Relaxed crystal structures

BaMoO4 (I41/a), relaxed in r2SCAN+U+rVV10:
{"group": "I4_1/a", "origin": 2, "cell": {"a": 5.591, "c": 12.637}, "sites": [["Ba", "4a", 0, 0.25, 0.125], ["Mo", "4b", 0, 0.25, 0.625], ["O", "16f", 0.1243, 0.0184, 0.7033]]}

ZrMoO4 (I41/amd), relaxed in r2SCAN+U+rVV10:
{"group": "I4_1/amd", "origin": 2, "cell": {"a": 5.008, "c": 10.013}, "sites": [["Zr", "4a", 0, 0.75, 0.125], ["Mo", "4b", 0, 0.25, 0.375], ["O", "16f", 0.2562, 0, 0]]}

ZrMoO4 (P2/c), relaxed in r2SCAN+U+rVV10:
{"group": "P2/c", "cell": {"a": 4.795, "b": 5.667, "c": 5.301, "beta": 92.84}, "sites": [["Zr", "2f", 0.5, 0.677, 0.25], ["Mo", "2e", 0, 0.159, 0.25], ["O", "4g", 0.221, 0.8902, 0.4208], ["O", "4g", 0.2714, 0.3845, 0.4108]]}

ZnMoO4 (C2/m), relaxed in r2SCAN+U+rVV10:
{"group": "C2/m", "cell": {"a": 10.265, "b": 9.246, "c": 7.02, "beta": 107.42}, "sites": [["Zn", "4g", 0, 0.6806, 0], ["Zn", "4i", 0.2976, 0, 0.6429], ["Mo", "4h", 0, 0.7488, 0.5], ["Mo", "4i", 0.2312, 0, 0.0963], ["O", "8j", 0.5413, 0.1523, 0.3019], ["O", "4i", 0.3593, 0, 0.9609], ["O", "8j", 0.6349, 0.3434, 1.0287], ["O", "4i", 0.3039, 0, 0.3578], ["O", "8j", 0.6427, 0.3549, 0.6104]]}
